Relaxed structures from a DFT study of the C11b WSi2(110) / 7.1 O atoms per nm² / C11b WSi2(110) junction

They can include metastable forms and reference structures, such as a clean host or a free molecule. Learned potentials proposed many of the starting structures, and made any amorphous part.

The stack (5 O, 76 Si and 38 W atoms), relaxed in r2SCAN under constraints:
119
Lattice="9.0292 0 0 4.4599 7.8509 0 0 0 37" pbc="T T F"
Si 1.114 0.648 6.5
Si 5.629 0.648 6.5
W 3.372 1.963 6.5
W 7.887 1.963 6.5
Si 5.631 3.277 6.5
Si 10.145 3.277 6.5
Si 3.344 4.574 6.5
Si 7.858 4.574 6.5
W 5.602 5.888 6.5
W 10.117 5.888 6.5
Si 7.861 7.203 6.5
Si 12.375 7.203 6.5
W 0 0 8.771
W 4.515 0 8.771
Si 2.258 1.314 8.771
Si 6.773 1.314 8.771
Si 4.486 2.611 8.771
Si 9.001 2.611 8.771
W 2.23 3.925 8.771
W 6.745 3.925 8.771
Si 4.488 5.24 8.771
Si 9.003 5.24 8.771
Si 6.716 6.536 8.771
Si 11.231 6.536 8.771
Si 1.12 0.651 11.027
W 3.374 1.968 11.015
W 7.894 1.969 10.975
Si 7.865 4.573 11.038
W 5.603 5.877 11.009
W 10.123 5.887 11.031
Si 12.344 7.205 11.044
Si 5.655 0.659 11.089
Si 5.625 3.246 11.068
Si 10.132 3.27 11.055
Si 3.35 4.581 11.059
Si 7.869 7.203 11.062
W 6.727 3.933 13.244
W 4.479 7.822 13.174
Si 2.227 1.312 13.284
Si 8.925 2.553 13.334
W 11.25 3.917 13.286
Si 4.463 5.239 13.34
Si 8.992 5.232 13.319
Si 6.732 6.521 13.291
W 8.948 7.849 13.263
Si 4.525 2.563 13.39
Si 11.24 6.629 13.431
Si 6.818 1.294 13.779
Si 1.078 0.389 15.413
O 6.725 1.629 15.528
Si 10.13 3.338 15.48
W 5.721 5.728 15.548
Si 7.869 7.211 15.515
W 3.181 1.979 15.583
Si 5.693 3.078 15.626
Si 7.921 4.441 15.593
Si 3.341 4.698 15.583
W 10.066 5.864 15.582
O 8.936 0.948 16.39
O 10.613 7.524 16.696
Si 7.444 0.684 16.93
Si 4.296 5.642 17.75
Si 4.49 2.545 17.774
W 2.286 3.876 17.783
Si 6.671 6.513 17.799
W 8.868 7.785 17.812
Si 2.24 1.324 17.893
W 6.743 3.885 17.887
Si 9.056 5.122 17.878
O 7.373 1.92 18.022
O 12.499 7.229 18.058
Si 12.334 7.222 19.815
Si 1.034 0.654 19.941
Si 10.077 3.252 19.931
Si 5.62 0.602 20.004
Si 3.302 4.638 19.975
W 3.338 1.956 20.089
W 7.802 2 20.109
Si 5.529 3.287 20.069
Si 7.862 4.585 20.066
W 5.593 5.853 20.101
W 10.062 5.873 20.137
Si 7.803 7.19 20.055
W 4.487 0.011 22.328
W 9.004 0.012 22.348
Si 2.208 1.317 22.286
Si 6.74 1.312 22.289
Si 4.458 2.62 22.316
Si 8.993 2.623 22.308
W 6.715 3.928 22.34
W 11.234 3.928 22.333
Si 8.975 5.238 22.309
Si 4.439 5.251 22.299
Si 6.687 6.549 22.319
Si 11.221 6.552 22.296
Si 1.084 0.656 24.581
Si 5.598 0.656 24.581
W 3.342 1.971 24.581
W 7.857 1.971 24.581
Si 5.601 3.285 24.581
Si 10.115 3.285 24.581
Si 3.314 4.582 24.581
Si 7.828 4.582 24.581
W 5.572 5.896 24.581
W 10.087 5.896 24.581
Si 7.831 7.211 24.581
Si 12.345 7.211 24.581
W 4.485 0.008 26.852
W 8.999 0.008 26.852
Si 2.228 1.323 26.852
Si 6.743 1.323 26.852
Si 4.456 2.619 26.852
Si 8.971 2.619 26.852
W 6.715 3.934 26.852
W 11.229 3.934 26.852
Si 4.458 5.248 26.852
Si 8.973 5.248 26.852
Si 6.686 6.545 26.852
Si 11.201 6.545 26.852

The stack (5 O, 86 Si and 43 W atoms), relaxed in r2SCAN under constraints:
134
Lattice="9.0292 0 0 4.4599 7.8509 0 0 0 37" pbc="T T F"
Si 1.114 0.648 6.5
Si 5.629 0.648 6.5
W 3.372 1.963 6.5
W 7.887 1.963 6.5
Si 5.631 3.277 6.5
Si 10.145 3.277 6.5
Si 3.344 4.574 6.5
Si 7.858 4.574 6.5
W 5.602 5.888 6.5
W 10.117 5.888 6.5
Si 7.861 7.203 6.5
Si 12.375 7.203 6.5
W 0 0 8.771
W 4.515 0 8.771
Si 2.258 1.314 8.771
Si 6.773 1.314 8.771
Si 4.486 2.611 8.771
Si 9.001 2.611 8.771
W 2.23 3.925 8.771
W 6.745 3.925 8.771
Si 4.488 5.24 8.771
Si 9.003 5.24 8.771
Si 6.716 6.536 8.771
Si 11.231 6.536 8.771
Si 1.126 0.651 11.033
W 3.375 1.964 11.039
W 7.876 1.967 11.011
Si 10.146 3.278 11.041
Si 3.345 4.571 11.039
W 5.61 5.877 11.014
W 10.114 5.887 11.04
Si 12.36 7.192 11.028
Si 5.623 0.648 11.057
Si 5.622 3.268 11.062
Si 7.867 4.577 11.054
Si 7.866 7.206 11.054
W 4.459 7.838 13.205
Si 2.262 1.325 13.345
Si 6.746 1.281 13.295
Si 9.016 2.593 13.251
W 2.229 3.923 13.312
W 6.752 3.92 13.314
Si 4.464 5.223 13.276
Si 6.746 6.55 13.28
W 4.515 0.005 13.353
Si 4.488 2.616 13.405
Si 9.004 5.248 13.366
Si 11.24 6.537 13.365
W 7.9 1.95 15.397
W 5.628 5.872 15.375
Si 1.068 0.553 15.454
Si 9.997 3.326 15.495
W 3.392 2.001 15.649
Si 3.414 4.655 15.644
W 10.161 5.861 15.638
Si 12.426 7.236 15.638
Si 5.653 3.25 15.689
Si 7.865 4.583 15.651
Si 7.837 7.233 15.748
Si 5.645 0.663 15.791
O 1.714 2.611 16.83
O 8 2.1 17.468
O 5.792 5.837 17.466
O 12.438 7.389 17.713
O 1.142 0.518 17.991
Si 4.683 2.341 18.036
W 6.845 3.799 18.019
Si 9.034 5.102 18.009
Si 11.091 6.447 18.018
W 8.95 7.677 18.038
W 2.455 4.018 18.071
Si 8.623 0.932 18.419
Si 4.661 4.955 18.444
Si 6.573 7.077 18.412
Si 5.8 0.572 20.199
Si 10.276 3.12 20.223
Si 8.022 4.434 20.317
Si 5.787 3.106 20.367
W 10.281 5.803 20.406
Si 8.031 7.096 20.418
W 3.523 1.851 20.471
Si 3.45 4.433 20.475
W 5.752 5.778 20.545
Si 1.28 0.564 20.626
W 8.048 1.828 20.589
Si 12.535 7.079 20.581
Si 2.423 1.212 22.746
Si 6.896 1.189 22.721
Si 4.638 2.487 22.656
Si 9.165 2.513 22.715
W 2.367 3.812 22.736
W 6.885 3.824 22.712
Si 4.621 5.112 22.739
Si 9.149 5.118 22.661
Si 6.889 6.428 22.741
Si 11.36 6.42 22.721
W 9.128 7.73 22.733
W 4.615 7.723 22.789
Si 1.27 0.532 25.011
Si 5.778 0.53 24.99
W 3.524 1.844 25.004
W 8.033 1.842 25.005
Si 5.776 3.154 24.97
Si 10.287 3.155 24.994
Si 3.492 4.449 24.983
Si 8.009 4.454 24.97
W 5.751 5.764 25.013
W 10.262 5.763 25.001
Si 8.013 7.079 24.982
Si 12.514 7.075 25.007
Si 2.407 1.188 27.263
Si 6.922 1.188 27.263
Si 4.635 2.485 27.263
Si 9.15 2.485 27.263
W 2.379 3.799 27.263
W 6.893 3.799 27.263
Si 4.637 5.114 27.263
Si 9.152 5.114 27.263
Si 6.865 6.41 27.263
Si 11.38 6.41 27.263
W 4.609 7.725 27.263
W 9.123 7.725 27.263
Si 1.263 0.522 29.534
Si 5.777 0.522 29.534
W 3.521 1.837 29.534
W 8.036 1.837 29.534
Si 5.78 3.151 29.534
Si 10.294 3.151 29.534
Si 3.493 4.448 29.534
Si 8.007 4.448 29.534
W 5.751 5.762 29.534
W 10.266 5.762 29.534
Si 8.009 7.077 29.534
Si 12.524 7.077 29.534

The stack (5 O, 76 Si and 38 W atoms), relaxed in r2SCAN under constraints:
119
Lattice="9.0292 0 0 4.4599 7.8509 0 0 0 37" pbc="T T F"
Si 1.114 0.648 6.5
Si 5.629 0.648 6.5
W 3.372 1.963 6.5
W 7.887 1.963 6.5
Si 5.631 3.277 6.5
Si 10.145 3.277 6.5
Si 3.344 4.574 6.5
Si 7.858 4.574 6.5
W 5.602 5.888 6.5
W 10.117 5.888 6.5
Si 7.861 7.203 6.5
Si 12.375 7.203 6.5
W 0 0 8.771
W 4.515 0 8.771
Si 2.258 1.314 8.771
Si 6.773 1.314 8.771
Si 4.486 2.611 8.771
Si 9.001 2.611 8.771
W 2.23 3.925 8.771
W 6.745 3.925 8.771
Si 4.488 5.24 8.771
Si 9.003 5.24 8.771
Si 6.716 6.536 8.771
Si 11.231 6.536 8.771
Si 1.119 0.654 11.01
W 3.379 1.971 11.01
W 7.889 1.975 10.978
Si 10.127 3.277 11.05
Si 7.862 4.569 11.047
W 5.603 5.871 11.013
W 10.117 5.888 11.037
Si 12.334 7.204 11.037
Si 5.652 0.66 11.093
Si 5.627 3.251 11.078
Si 3.348 4.579 11.057
Si 7.871 7.203 11.062
W 4.498 7.834 13.138
Si 2.266 1.322 13.22
W 4.488 0.001 13.283
Si 8.925 2.571 13.345
W 6.71 3.947 13.289
W 11.237 3.915 13.286
Si 8.981 5.235 13.33
Si 6.725 6.534 13.291
Si 4.542 2.571 13.402
Si 4.435 5.258 13.355
Si 11.242 6.606 13.445
Si 6.841 1.235 13.788
Si 1.001 0.704 15.296
Si 10.078 3.272 15.475
Si 7.817 7.272 15.548
O 6.825 1.51 15.552
W 3.234 2.007 15.564
Si 5.826 3.006 15.589
Si 7.786 4.605 15.579
Si 3.296 4.67 15.563
W 10.043 5.822 15.593
W 5.555 5.961 15.563
O 8.898 0.114 16.387
O 10.759 7.373 16.83
Si 7.48 0.657 17.029
Si 4.59 2.404 17.743
O 7.727 2.128 17.79
W 2.311 3.763 17.778
W 6.728 3.921 17.814
Si 4.507 5.012 17.793
Si 6.685 6.531 17.818
W 8.942 7.704 17.816
Si 2.285 1.215 17.86
Si 9.07 5.054 17.865
O 7.891 0.044 18.665
Si 10.12 3.09 19.899
Si 12.379 6.828 19.946
Si 1.168 0.48 19.956
Si 5.6 0.479 20.018
W 7.889 1.808 19.959
Si 5.618 3.076 20.013
Si 3.326 4.392 20.011
Si 7.904 4.415 20.046
Si 7.867 7.027 20.036
W 3.385 1.791 20.079
W 5.624 5.68 20.08
W 10.115 5.714 20.142
Si 9.013 2.429 22.226
Si 2.243 1.14 22.272
Si 6.782 1.12 22.263
Si 4.5 2.439 22.297
W 2.235 3.742 22.315
W 6.757 3.732 22.289
Si 4.478 5.058 22.293
Si 9.011 5.056 22.295
Si 6.727 6.37 22.295
Si 11.24 6.378 22.305
W 4.454 7.685 22.271
W 8.977 7.684 22.323
Si 1.119 0.471 24.556
Si 5.633 0.471 24.556
W 3.377 1.786 24.556
W 7.892 1.786 24.556
Si 5.636 3.1 24.556
Si 10.15 3.1 24.556
Si 3.349 4.397 24.556
Si 7.863 4.397 24.556
W 5.607 5.711 24.556
W 10.122 5.711 24.556
Si 7.866 7.026 24.556
Si 12.38 7.026 24.556
Si 2.263 1.138 26.827
Si 6.778 1.138 26.827
Si 4.491 2.434 26.827
Si 9.006 2.434 26.827
W 2.235 3.749 26.827
W 6.75 3.749 26.827
Si 4.493 5.063 26.827
Si 9.008 5.063 26.827
Si 6.721 6.36 26.827
Si 11.236 6.36 26.827
W 4.465 7.674 26.827
W 8.979 7.674 26.827

The stack (5 O, 86 Si and 43 W atoms), relaxed in r2SCAN under constraints:
134
Lattice="9.0292 0 0 4.4599 7.8509 0 0 0 37" pbc="T T F"
Si 1.114 0.648 6.5
Si 5.629 0.648 6.5
W 3.372 1.963 6.5
W 7.887 1.963 6.5
Si 5.631 3.277 6.5
Si 10.145 3.277 6.5
Si 3.344 4.574 6.5
Si 7.858 4.574 6.5
W 5.602 5.888 6.5
W 10.117 5.888 6.5
Si 7.861 7.203 6.5
Si 12.375 7.203 6.5
W 0 0 8.771
W 4.515 0 8.771
Si 2.258 1.314 8.771
Si 6.773 1.314 8.771
Si 4.486 2.611 8.771
Si 9.001 2.611 8.771
W 2.23 3.925 8.771
W 6.745 3.925 8.771
Si 4.488 5.24 8.771
Si 9.003 5.24 8.771
Si 6.716 6.536 8.771
Si 11.231 6.536 8.771
Si 1.124 0.652 11.043
W 3.373 1.963 11.038
W 7.881 1.969 11.01
Si 5.62 3.268 11.048
Si 10.147 3.279 11.042
Si 3.341 4.572 11.041
Si 7.872 4.581 11.048
W 5.612 5.88 11.008
W 10.116 5.892 11.042
Si 12.365 7.196 11.035
Si 5.622 0.649 11.054
Si 7.866 7.206 11.051
W 4.465 7.839 13.22
Si 6.756 1.279 13.275
Si 9.034 2.612 13.267
W 6.757 3.914 13.283
W 11.26 3.932 13.32
Si 4.474 5.226 13.254
Si 6.75 6.559 13.276
W 4.506 0.01 13.361
Si 2.257 1.329 13.376
Si 4.481 2.623 13.371
Si 8.997 5.237 13.378
Si 11.224 6.535 13.369
W 7.917 1.884 15.36
W 5.632 5.844 15.355
Si 1.09 0.585 15.545
Si 5.745 3.226 15.58
Si 10.049 3.248 15.645
Si 7.842 4.523 15.643
Si 3.373 4.717 15.571
Si 12.416 7.196 15.636
Si 5.617 0.672 15.728
W 3.314 2.011 15.677
W 10.096 5.844 15.671
Si 7.806 7.248 15.761
O 3.648 3.812 16.999
O 7.906 1.669 17.421
O 5.591 5.845 17.382
O 12.486 7.032 17.711
O 1.112 0.491 17.806
W 4.583 0.061 18.007
Si 8.709 5.385 18.012
Si 2.5 1.387 18.082
W 10.896 3.883 18.075
Si 10.985 6.383 18.05
Si 6.336 1.831 18.205
W 6.44 4.331 18.284
Si 8.623 2.893 18.351
Si 4.961 6.938 18.436
Si 7.661 7.327 20.248
Si 3.189 4.678 20.276
Si 5.465 0.801 20.363
Si 5.408 3.423 20.411
Si 9.951 3.391 20.418
Si 7.664 4.77 20.438
W 9.973 6.049 20.407
W 3.154 2.072 20.457
Si 0.896 0.811 20.58
W 7.688 2.125 20.581
W 5.399 6.046 20.603
Si 12.187 7.387 20.566
W 4.33 0.137 22.731
Si 6.56 1.447 22.747
Si 2.085 1.453 22.709
Si 4.297 2.753 22.7
Si 8.825 2.765 22.747
W 6.558 4.061 22.736
W 11.071 4.07 22.727
Si 4.275 5.363 22.734
Si 8.821 5.388 22.697
Si 6.556 6.69 22.731
Si 11.04 6.671 22.711
W 8.836 0.144 22.795
Si 0.936 0.796 25.012
Si 5.438 0.791 24.987
W 3.184 2.107 25.009
W 7.698 2.107 25.018
Si 5.438 3.418 24.989
Si 9.958 3.421 24.988
Si 3.158 4.715 24.995
Si 7.675 4.719 24.988
W 5.416 6.028 25.013
W 9.928 6.029 25.008
Si 7.673 7.344 24.99
Si 12.177 7.34 25.01
W 4.327 0.143 27.268
W 8.842 0.143 27.268
Si 2.071 1.457 27.268
Si 6.585 1.457 27.268
Si 4.299 2.754 27.268
Si 8.813 2.754 27.268
W 6.557 4.068 27.268
W 11.072 4.068 27.268
Si 4.301 5.382 27.268
Si 8.815 5.382 27.268
Si 6.529 6.679 27.268
Si 11.043 6.679 27.268
Si 0.926 0.791 29.539
Si 5.441 0.791 29.539
W 3.185 2.105 29.539
W 7.699 2.105 29.539
Si 5.443 3.42 29.539
Si 9.958 3.42 29.539
Si 3.156 4.716 29.539
Si 7.671 4.716 29.539
W 5.415 6.031 29.539
W 9.929 6.031 29.539
Si 7.673 7.345 29.539
Si 12.188 7.345 29.539

One of the parted halves (5 O, 46 Si and 23 W atoms), relaxed in r2SCAN with the first 24 atoms held:
74
Lattice="9.0292 0 0 4.4599 7.8509 0 0 0 37" pbc="T T F"
Si 1.226 0.52 24.971
Si 5.741 0.52 24.971
W 3.484 1.834 24.971
W 7.999 1.834 24.971
Si 5.743 3.149 24.971
Si 10.257 3.149 24.971
Si 3.456 4.445 24.971
Si 7.971 4.445 24.971
W 5.714 5.76 24.971
W 10.229 5.76 24.971
Si 7.973 7.074 24.971
Si 12.487 7.074 24.971
Si 2.371 1.186 27.242
Si 6.885 1.186 27.242
Si 4.598 2.483 27.242
Si 9.113 2.483 27.242
W 2.342 3.797 27.242
W 6.857 3.797 27.242
Si 4.6 5.112 27.242
Si 9.115 5.112 27.242
Si 6.828 6.408 27.242
Si 11.343 6.408 27.242
W 4.572 7.723 27.242
W 9.087 7.723 27.242
O 3.608 3.262 14.421
O 7.081 3.354 14.986
Si 3.181 4.727 15.043
O 12.942 7.846 14.96
O 6.635 6.961 15.208
O 4.632 5.413 15.313
Si 8.219 7.364 15.672
Si 5.1 6.94 15.797
W 3.666 1.968 15.915
W 6.914 0.08 15.965
Si 10.326 3.058 16.008
W 10.091 5.652 15.993
Si 6.11 2.555 16.129
Si 8.015 4.187 16.086
Si 2.366 1.117 17.989
Si 9.134 2.432 18.023
Si 11.387 6.34 18.073
Si 6.857 1.235 18.158
Si 4.585 2.52 18.161
W 2.354 3.799 18.201
Si 4.632 5.087 18.198
Si 9.102 5.112 18.236
Si 6.817 6.376 18.22
W 4.575 7.661 18.188
W 9.064 7.694 18.164
W 6.859 3.821 18.296
Si 1.234 0.528 20.391
Si 5.736 0.519 20.391
W 3.48 1.826 20.446
W 7.996 1.832 20.425
Si 10.257 3.138 20.373
Si 3.457 4.444 20.438
Si 7.975 7.076 20.411
Si 12.477 7.071 20.402
Si 5.719 3.137 20.465
Si 7.989 4.449 20.472
W 5.709 5.76 20.479
W 10.241 5.767 20.457
Si 2.363 1.183 22.693
Si 6.883 1.182 22.683
Si 4.596 2.478 22.699
Si 9.119 2.482 22.689
W 2.338 3.797 22.707
W 6.858 3.794 22.723
Si 4.593 5.11 22.706
Si 9.117 5.111 22.706
Si 6.834 6.415 22.702
Si 11.351 6.416 22.704
W 4.572 7.726 22.715
W 9.088 7.722 22.709

One of the parted halves (1 O, 32 Si and 16 W atoms), relaxed in r2SCAN with the first 24 atoms held:
49
Lattice="9.0292 0 0 4.4599 7.8509 0 0 0 37" pbc="T T F"
Si 1.114 0.648 6.5
Si 5.629 0.648 6.5
W 3.372 1.963 6.5
W 7.887 1.963 6.5
Si 5.631 3.277 6.5
Si 10.145 3.277 6.5
Si 3.344 4.574 6.5
Si 7.858 4.574 6.5
W 5.602 5.888 6.5
W 10.117 5.888 6.5
Si 7.861 7.203 6.5
Si 12.375 7.203 6.5
W 0 0 8.771
W 4.515 0 8.771
Si 2.258 1.314 8.771
Si 6.773 1.314 8.771
Si 4.486 2.611 8.771
Si 9.001 2.611 8.771
W 2.23 3.925 8.771
W 6.745 3.925 8.771
Si 4.488 5.24 8.771
Si 9.003 5.24 8.771
Si 6.716 6.536 8.771
Si 11.231 6.536 8.771
Si 1.124 0.659 11.045
W 3.376 1.962 11.011
W 5.595 5.899 10.985
W 10.114 5.884 11.011
Si 12.359 7.198 11.045
Si 5.638 0.66 11.057
W 7.879 1.973 11.058
Si 5.617 3.285 11.065
Si 10.129 3.274 11.055
Si 3.342 4.572 11.062
Si 7.856 4.588 11.066
Si 7.861 7.203 11.061
W 4.566 0.012 13.193
W 11.22 3.885 13.193
W 6.715 3.971 13.208
W 4.512 7.756 13.153
Si 4.442 2.619 13.344
Si 4.512 5.209 13.303
Si 9.014 5.28 13.344
Si 6.728 6.499 13.302
Si 2.325 1.284 13.36
Si 11.221 6.461 13.36
Si 6.88 1.154 13.469
Si 9.085 2.437 13.47
O 7.544 2.546 14.476

One of the parted halves (4 O, 46 Si and 23 W atoms), relaxed in r2SCAN with the first 24 atoms held:
73
Lattice="9.0292 0 0 4.4599 7.8509 0 0 0 37" pbc="T T F"
Si 1.226 0.52 24.971
Si 5.741 0.52 24.971
W 3.484 1.834 24.971
W 7.999 1.834 24.971
Si 5.743 3.149 24.971
Si 10.257 3.149 24.971
Si 3.456 4.445 24.971
Si 7.971 4.445 24.971
W 5.714 5.76 24.971
W 10.229 5.76 24.971
Si 7.973 7.074 24.971
Si 12.487 7.074 24.971
Si 2.371 1.186 27.242
Si 6.885 1.186 27.242
Si 4.598 2.483 27.242
Si 9.113 2.483 27.242
W 2.342 3.797 27.242
W 6.857 3.797 27.242
Si 4.6 5.112 27.242
Si 9.115 5.112 27.242
Si 6.828 6.408 27.242
Si 11.343 6.408 27.242
W 4.572 7.723 27.242
W 9.087 7.723 27.242
O 7.12 3.265 14.961
O 12.847 7.775 14.995
O 6.575 6.927 15.187
O 4.613 5.346 15.356
Si 8.175 7.267 15.641
Si 3.32 4.386 15.705
Si 5.044 6.891 15.791
Si 10.406 2.942 15.872
W 6.797 0.06 15.985
W 3.704 1.891 16.002
W 10.082 5.611 16.04
Si 6.019 2.662 16.092
Si 8.106 4.051 16.061
Si 2.367 1.127 18.001
Si 9.152 2.431 17.999
Si 6.851 1.243 18.146
Si 11.38 6.369 18.103
Si 4.608 2.504 18.203
W 2.382 3.822 18.154
Si 4.645 5.094 18.2
Si 9.083 5.101 18.238
Si 6.814 6.382 18.203
W 4.571 7.666 18.193
W 9.059 7.683 18.175
W 6.865 3.808 18.286
Si 1.232 0.53 20.388
Si 5.74 0.521 20.398
W 3.475 1.833 20.446
W 7.995 1.834 20.424
Si 10.253 3.139 20.371
Si 3.462 4.451 20.433
Si 7.972 7.073 20.409
Si 12.482 7.07 20.402
Si 5.724 3.141 20.471
Si 7.988 4.447 20.471
W 5.714 5.759 20.484
W 10.242 5.761 20.453
Si 2.361 1.183 22.695
Si 6.884 1.182 22.684
Si 4.596 2.479 22.7
Si 9.12 2.483 22.687
W 2.339 3.797 22.706
W 6.86 3.793 22.724
Si 4.594 5.11 22.706
Si 9.117 5.11 22.703
Si 6.835 6.415 22.702
Si 11.352 6.416 22.706
W 4.572 7.727 22.713
W 9.088 7.723 22.708

One of the parted halves (5 O, 38 Si and 19 W atoms), relaxed in r2SCAN with the first 24 atoms held:
62
Lattice="9.0292 0 0 4.4599 7.8509 0 0 0 37" pbc="T T F"
Si 1.114 0.648 6.5
Si 5.629 0.648 6.5
W 3.372 1.963 6.5
W 7.887 1.963 6.5
Si 5.631 3.277 6.5
Si 10.145 3.277 6.5
Si 3.344 4.574 6.5
Si 7.858 4.574 6.5
W 5.602 5.888 6.5
W 10.117 5.888 6.5
Si 7.861 7.203 6.5
Si 12.375 7.203 6.5
W 0 0 8.771
W 4.515 0 8.771
Si 2.258 1.314 8.771
Si 6.773 1.314 8.771
Si 4.486 2.611 8.771
Si 9.001 2.611 8.771
W 2.23 3.925 8.771
W 6.745 3.925 8.771
Si 4.488 5.24 8.771
Si 9.003 5.24 8.771
Si 6.716 6.536 8.771
Si 11.231 6.536 8.771
W 7.878 1.945 11.024
Si 5.606 3.258 11.03
Si 10.152 3.271 11.038
Si 3.347 4.564 11.044
Si 7.877 4.589 10.993
W 5.595 5.907 11.025
W 10.125 5.888 11.022
Si 12.361 7.199 11.027
Si 5.616 0.647 11.095
Si 1.127 0.654 11.058
W 3.365 1.961 11.057
Si 7.872 7.215 11.091
W 6.778 3.941 13.139
Si 9.026 2.593 13.188
Si 4.535 5.191 13.237
W 13.473 7.826 13.233
Si 6.734 1.414 13.329
W 11.247 3.92 13.328
Si 8.973 5.202 13.274
Si 11.294 6.425 13.281
Si 6.761 6.499 13.321
W 8.985 7.798 13.368
Si 2.246 1.264 13.452
Si 4.534 2.652 13.489
W 6.933 0.038 15.388
Si 7.194 3.116 15.415
Si 5.443 6.582 15.411
W 3.368 2.043 15.54
W 9.999 5.803 15.465
O 13.362 7.845 15.474
Si 10.29 3.165 15.651
Si 3.258 4.54 15.828
Si 7.664 7.482 15.819
O 8.713 2.973 16.107
O 4.683 5.374 16.205
Si 5.57 1.95 16.593
O 8.547 6.261 16.585
O 6.413 0.579 17.155

One of the parted halves (32 Si and 16 W atoms), relaxed in r2SCAN with the first 24 atoms held:
48
Lattice="9.0292 0 0 4.4599 7.8509 0 0 0 37" pbc="T T F"
Si 1.114 0.648 6.5
Si 5.629 0.648 6.5
W 3.372 1.963 6.5
W 7.887 1.963 6.5
Si 5.631 3.277 6.5
Si 10.145 3.277 6.5
Si 3.344 4.574 6.5
Si 7.858 4.574 6.5
W 5.602 5.888 6.5
W 10.117 5.888 6.5
Si 7.861 7.203 6.5
Si 12.375 7.203 6.5
W 0 0 8.771
W 4.515 0 8.771
Si 2.258 1.314 8.771
Si 6.773 1.314 8.771
Si 4.486 2.611 8.771
Si 9.001 2.611 8.771
W 2.23 3.925 8.771
W 6.745 3.925 8.771
Si 4.488 5.24 8.771
Si 9.003 5.24 8.771
Si 6.716 6.536 8.771
Si 11.231 6.536 8.771
W 3.373 1.962 11.013
W 7.888 1.961 11.012
W 5.603 5.888 11.012
W 10.118 5.887 11.013
Si 1.12 0.65 11.06
Si 5.634 0.65 11.06
Si 5.627 3.274 11.06
Si 10.141 3.274 11.06
Si 3.35 4.576 11.06
Si 7.863 4.575 11.06
Si 7.857 7.199 11.06
Si 12.371 7.199 11.06
W 2.232 3.924 13.185
W 6.746 3.924 13.185
W 4.461 7.85 13.185
W 8.976 7.85 13.185
Si 2.288 1.329 13.353
Si 6.802 1.329 13.353
Si 4.461 2.594 13.353
Si 8.975 2.594 13.353
Si 4.517 5.254 13.352
Si 9.032 5.255 13.353
Si 6.69 6.519 13.353
Si 11.205 6.519 13.353

One of the parted halves (5 O, 46 Si and 23 W atoms), relaxed in r2SCAN with the first 24 atoms held:
74
Lattice="9.0292 0 0 4.4599 7.8509 0 0 0 37" pbc="T T F"
Si 1.226 0.52 24.971
Si 5.741 0.52 24.971
W 3.484 1.834 24.971
W 7.999 1.834 24.971
Si 5.743 3.149 24.971
Si 10.257 3.149 24.971
Si 3.456 4.445 24.971
Si 7.971 4.445 24.971
W 5.714 5.76 24.971
W 10.229 5.76 24.971
Si 7.973 7.074 24.971
Si 12.487 7.074 24.971
Si 2.371 1.186 27.242
Si 6.885 1.186 27.242
Si 4.598 2.483 27.242
Si 9.113 2.483 27.242
W 2.342 3.797 27.242
W 6.857 3.797 27.242
Si 4.6 5.112 27.242
Si 9.115 5.112 27.242
Si 6.828 6.408 27.242
Si 11.343 6.408 27.242
W 4.572 7.723 27.242
W 9.087 7.723 27.242
O 3.817 0.689 14.529
O 13.026 7.732 14.883
O 7.092 3.294 14.97
O 6.637 6.79 15.25
O 4.659 5.281 15.421
Si 8.249 7.105 15.418
Si 3.302 4.414 15.745
Si 5.101 6.832 15.808
W 3.571 1.929 15.907
Si 10.338 3.029 15.908
W 7.094 0.022 16.031
W 10.141 5.658 16.038
Si 6.064 2.5 16.072
Si 8.092 4.051 16.067
Si 2.344 1.138 17.987
Si 9.132 2.443 17.982
Si 11.363 6.371 18.141
Si 6.851 1.244 18.191
Si 4.592 2.525 18.174
W 2.371 3.833 18.166
Si 4.651 5.089 18.218
Si 9.072 5.141 18.229
Si 6.806 6.393 18.202
W 4.554 7.662 18.191
W 9.048 7.725 18.151
W 6.862 3.815 18.283
Si 1.232 0.536 20.4
Si 5.73 0.517 20.4
W 3.472 1.837 20.438
W 7.991 1.828 20.428
Si 10.25 3.141 20.373
Si 3.461 4.452 20.443
Si 7.973 7.084 20.397
Si 12.482 7.071 20.412
Si 5.719 3.141 20.468
Si 7.987 4.446 20.461
W 5.715 5.765 20.482
W 10.238 5.763 20.452
Si 2.362 1.184 22.693
Si 6.883 1.183 22.682
Si 4.593 2.479 22.701
Si 9.118 2.485 22.695
W 2.336 3.798 22.706
W 6.858 3.794 22.72
Si 4.594 5.112 22.708
Si 9.114 5.111 22.704
Si 6.837 6.415 22.702
Si 11.35 6.416 22.708
W 4.572 7.729 22.713
W 9.087 7.722 22.706

One of the parted halves (5 O, 38 Si and 19 W atoms), relaxed in r2SCAN with the first 24 atoms held:
62
Lattice="9.0292 0 0 4.4599 7.8509 0 0 0 37" pbc="T T F"
Si 1.114 0.648 6.5
Si 5.629 0.648 6.5
W 3.372 1.963 6.5
W 7.887 1.963 6.5
Si 5.631 3.277 6.5
Si 10.145 3.277 6.5
Si 3.344 4.574 6.5
Si 7.858 4.574 6.5
W 5.602 5.888 6.5
W 10.117 5.888 6.5
Si 7.861 7.203 6.5
Si 12.375 7.203 6.5
W 0 0 8.771
W 4.515 0 8.771
Si 2.258 1.314 8.771
Si 6.773 1.314 8.771
Si 4.486 2.611 8.771
Si 9.001 2.611 8.771
W 2.23 3.925 8.771
W 6.745 3.925 8.771
Si 4.488 5.24 8.771
Si 9.003 5.24 8.771
Si 6.716 6.536 8.771
Si 11.231 6.536 8.771
W 3.365 1.955 11.038
W 7.885 1.96 11.038
Si 5.609 3.269 11.004
Si 7.874 4.588 10.999
W 5.592 5.896 11.008
W 10.13 5.889 11.029
Si 5.625 0.643 11.063
Si 1.113 0.656 11.079
Si 10.159 3.275 11.063
Si 3.342 4.575 11.052
Si 7.863 7.197 11.057
Si 12.367 7.206 11.081
W 6.743 3.943 13.177
Si 6.709 1.387 13.306
Si 8.992 2.624 13.254
Si 4.484 2.656 13.277
W 11.266 3.953 13.332
Si 4.521 5.229 13.29
Si 8.965 5.257 13.262
Si 6.697 6.497 13.278
W 4.46 7.817 13.322
W 8.959 7.8 13.301
Si 2.308 1.214 13.409
Si 11.274 6.483 13.378
Si 10.194 2.462 15.305
W 6.682 0.207 15.45
Si 5.93 2.763 15.375
Si 8.096 4.032 15.362
W 3.625 1.945 15.462
W 9.983 5.783 15.552
Si 4.916 6.94 15.693
Si 8.042 7.364 15.845
Si 3.324 4.271 16.068
O 4.509 5.386 16.098
O 6.455 6.962 16.278
O 7.054 3.353 16.488
O 12.71 7.816 16.479
O 11.088 5.029 16.879
